Relaxed surfaces of Ti6SiN4 (Cmcm)

Miller indices refer to the conventional cell with roughly a = 3.1 Å, b = 10.2 Å, c = 15.8 Å. A slab's termination, or an adsorbate's site, needn't be the most stable one. Unless it was free, the lattice is the bulk crystal's, which may come from another functional.

A (130) slab (32 N, 8 Si and 48 Ti atoms), relaxed in r2SCAN:
88
Lattice="6.8378 0 0 0 15.7208 0 0 0 23.7893" pbc="T T F"
Si 1.186 11.791 7.134
Ti 3.611 11.791 7.629
Ti 6.037 10.229 7.769
Ti 6.037 13.352 7.769
N 4.052 9.798 7.912
N 4.052 13.783 7.912
N 6.798 8.516 8.324
Ti 2.051 9.209 8.293
Ti 2.051 14.372 8.293
N 6.798 15.065 8.324
N 2.66 0.559 8.723
N 2.66 7.301 8.723
Ti 4.739 7.926 8.685
Ti 4.739 15.655 8.685
Ti 0.546 1.151 9.01
N 5.395 1.917 8.985
N 5.395 5.943 8.985
Ti 0.546 6.71 9.01
Si 1.477 3.93 9.187
Ti 3.423 2.302 9.302
Ti 5.832 3.93 9.311
Ti 3.423 5.558 9.302
Si 5.988 11.791 9.7
Ti 1.594 11.791 9.771
Ti 4.002 10.29 10.019
Ti 4.002 13.291 10.019
N 2.001 9.784 10.23
N 2.001 13.798 10.23
Ti 6.767 9.279 10.434
Ti 6.767 14.302 10.434
N 4.738 8.462 10.604
N 4.738 15.119 10.604
Ti 2.659 7.89 10.839
Ti 2.659 15.692 10.839
N 0.59 0.595 10.907
N 0.59 7.266 10.907
Ti 5.386 1.342 11.167
Ti 5.386 6.519 11.167
N 3.321 1.91 11.279
N 3.321 5.95 11.279
Ti 1.33 2.442 11.558
Ti 1.33 5.419 11.558
Ti 3.735 3.93 11.658
Si 6.176 3.93 11.757
Si 3.918 11.791 12.032
Ti 6.359 11.791 12.131
Ti 1.927 10.302 12.231
Ti 1.927 13.279 12.231
N 6.774 9.771 12.51
N 6.774 13.811 12.51
Ti 4.709 9.202 12.622
Ti 4.709 14.379 12.622
Ti 0.597 0.029 12.95
Ti 0.597 7.831 12.95
N 2.667 8.455 12.882
N 2.667 15.126 12.882
N 5.357 0.602 13.185
N 5.357 7.259 13.185
Ti 3.328 1.419 13.356
Ti 3.328 6.441 13.356
N 1.256 1.923 13.559
N 1.256 5.937 13.559
Ti 6.093 2.43 13.771
Ti 6.093 5.43 13.771
Ti 1.663 3.93 14.019
Si 4.106 3.93 14.09
Ti 6.671 10.163 14.487
Ti 4.262 11.791 14.478
Ti 6.671 13.419 14.487
Si 1.78 11.791 14.602
Ti 2.71 9.011 14.78
N 4.699 9.777 14.805
N 4.699 13.804 14.805
Ti 2.71 14.57 14.78
Ti 5.355 0.066 15.104
Ti 5.355 7.795 15.104
N 0.597 8.42 15.066
N 0.597 15.162 15.066
N 3.297 0.656 15.466
Ti 1.206 1.348 15.496
Ti 1.206 6.512 15.496
N 3.297 7.205 15.466
N 6.043 1.938 15.878
N 6.043 5.923 15.878
Ti 4.057 2.369 16.02
Ti 4.057 5.492 16.02
Ti 6.484 3.93 16.161
Si 2.071 3.93 16.655

A (130) slab with F added as an adsorbate (1 F, 32 N, 8 Si and 48 Ti atoms), relaxed in r2SCAN with the first 45 atoms held:
89
Lattice="6.8378 0 0 0 15.7208 0 0 0 23.7893" pbc="T T F"
Si 1.186 11.791 5.884
Ti 3.611 11.791 6.379
Ti 6.037 10.229 6.519
Ti 6.037 13.352 6.519
N 4.052 9.798 6.662
N 4.052 13.783 6.662
Ti 2.051 9.209 7.043
Ti 2.051 14.372 7.043
N 6.798 8.516 7.074
N 6.798 15.065 7.074
Ti 4.739 7.926 7.435
Ti 4.739 15.655 7.435
N 2.66 0.559 7.473
N 2.66 7.301 7.473
N 5.395 1.917 7.735
N 5.395 5.943 7.735
Ti 0.546 1.151 7.76
Ti 0.546 6.71 7.76
Si 1.477 3.93 7.937
Ti 3.423 2.302 8.052
Ti 5.832 3.93 8.061
Ti 3.423 5.558 8.052
Si 5.988 11.791 8.45
Ti 1.594 11.791 8.521
Ti 4.002 10.29 8.769
Ti 4.002 13.291 8.769
N 2.001 9.784 8.98
N 2.001 13.798 8.98
Ti 6.767 9.279 9.184
Ti 6.767 14.302 9.184
N 4.738 8.462 9.354
N 4.738 15.119 9.354
Ti 2.659 7.89 9.589
Ti 2.659 15.692 9.589
N 0.59 0.595 9.657
N 0.59 7.266 9.657
Ti 5.386 1.342 9.917
Ti 5.386 6.519 9.917
N 3.321 1.91 10.029
N 3.321 5.95 10.029
Ti 1.33 2.442 10.308
Ti 1.33 5.419 10.308
Ti 3.735 3.93 10.408
Si 6.176 3.93 10.507
Si 3.918 11.791 10.782
Ti 6.36 11.791 10.884
Ti 1.929 10.303 10.982
Ti 1.929 13.278 10.982
N 6.776 9.771 11.263
N 6.776 13.81 11.263
Ti 4.709 9.211 11.372
Ti 4.709 14.37 11.372
N 2.669 8.449 11.64
N 2.669 15.132 11.64
Ti 0.594 0.029 11.701
Ti 0.594 7.832 11.701
N 5.352 0.607 11.934
N 5.352 7.253 11.934
Ti 3.329 1.433 12.113
Ti 3.329 6.428 12.113
N 1.246 1.925 12.307
N 1.246 5.936 12.307
Ti 6.074 2.444 12.523
Ti 6.074 5.416 12.523
Ti 1.642 3.93 12.733
Si 4.075 3.93 12.832
Ti 6.676 10.158 13.243
Ti 4.264 11.791 13.226
Ti 6.676 13.424 13.243
Si 1.781 11.791 13.353
Ti 2.717 8.991 13.537
Ti 2.717 14.591 13.537
N 4.703 9.773 13.555
N 4.703 13.808 13.555
N 0.6 8.413 13.809
N 0.6 15.168 13.809
Ti 5.35 0.083 13.85
Ti 5.35 7.778 13.85
N 3.305 0.673 14.226
Ti 1.22 1.371 14.241
Ti 1.22 6.489 14.241
N 3.305 7.188 14.226
N 6.057 1.921 14.586
N 6.057 5.939 14.586
Ti 4.066 2.403 14.793
Ti 4.066 5.457 14.793
Ti 6.467 3.93 14.952
Si 1.991 3.93 15.335
F 4.899 3.93 16.191

A (130) slab with F added as an adsorbate (1 F, 32 N, 8 Si and 48 Ti atoms), relaxed in r2SCAN with the first 45 atoms held:
89
Lattice="6.8378 0 0 0 15.7208 0 0 0 23.7893" pbc="T T F"
Si 1.186 11.791 5.884
Ti 3.611 11.791 6.379
Ti 6.037 10.229 6.519
Ti 6.037 13.352 6.519
N 4.052 9.798 6.662
N 4.052 13.783 6.662
Ti 2.051 9.209 7.043
Ti 2.051 14.372 7.043
N 6.798 8.516 7.074
N 6.798 15.065 7.074
Ti 4.739 7.926 7.435
Ti 4.739 15.655 7.435
N 2.66 0.559 7.473
N 2.66 7.301 7.473
N 5.395 1.917 7.735
N 5.395 5.943 7.735
Ti 0.546 1.151 7.76
Ti 0.546 6.71 7.76
Si 1.477 3.93 7.937
Ti 3.423 2.302 8.052
Ti 5.832 3.93 8.061
Ti 3.423 5.558 8.052
Si 5.988 11.791 8.45
Ti 1.594 11.791 8.521
Ti 4.002 10.29 8.769
Ti 4.002 13.291 8.769
N 2.001 9.784 8.98
N 2.001 13.798 8.98
Ti 6.767 9.279 9.184
Ti 6.767 14.302 9.184
N 4.738 8.462 9.354
N 4.738 15.119 9.354
Ti 2.659 7.89 9.589
Ti 2.659 15.692 9.589
N 0.59 0.595 9.657
N 0.59 7.266 9.657
Ti 5.386 1.342 9.917
Ti 5.386 6.519 9.917
N 3.321 1.91 10.029
N 3.321 5.95 10.029
Ti 1.33 2.442 10.308
Ti 1.33 5.419 10.308
Ti 3.735 3.93 10.408
Si 6.176 3.93 10.507
Si 3.918 11.791 10.782
Ti 6.359 11.791 10.899
Ti 1.923 10.296 10.978
Ti 1.923 13.285 10.978
N 6.777 9.779 11.28
N 6.777 13.802 11.28
Ti 4.729 9.213 11.365
Ti 4.729 14.368 11.365
N 2.67 8.458 11.629
N 2.671 15.123 11.629
Ti 0.59 0.023 11.702
Ti 0.59 7.837 11.702
N 5.358 0.602 11.929
N 5.358 7.259 11.929
Ti 3.326 1.426 12.105
Ti 3.326 6.434 12.105
N 1.255 1.92 12.309
N 1.255 5.94 12.309
Ti 6.094 2.438 12.517
Ti 6.094 5.422 12.517
Ti 1.661 3.93 12.77
Si 4.103 3.93 12.837
Ti 4.324 11.791 13.245
Ti 6.675 10.201 13.301
Si 1.859 11.79 13.261
Ti 6.675 13.38 13.301
Ti 2.711 9.013 13.514
N 4.677 9.715 13.491
N 4.677 13.866 13.491
Ti 2.712 14.568 13.514
Ti 5.362 0.071 13.84
Ti 5.362 7.789 13.84
N 0.588 8.43 13.824
N 0.589 15.151 13.824
N 3.298 0.663 14.207
Ti 1.201 1.342 14.243
Ti 1.201 6.518 14.243
N 3.298 7.198 14.207
N 6.045 1.94 14.628
N 6.045 5.921 14.628
F 5.932 11.791 14.565
Ti 4.059 2.371 14.769
Ti 4.059 5.49 14.769
Ti 6.491 3.93 14.912
Si 2.075 3.93 15.408
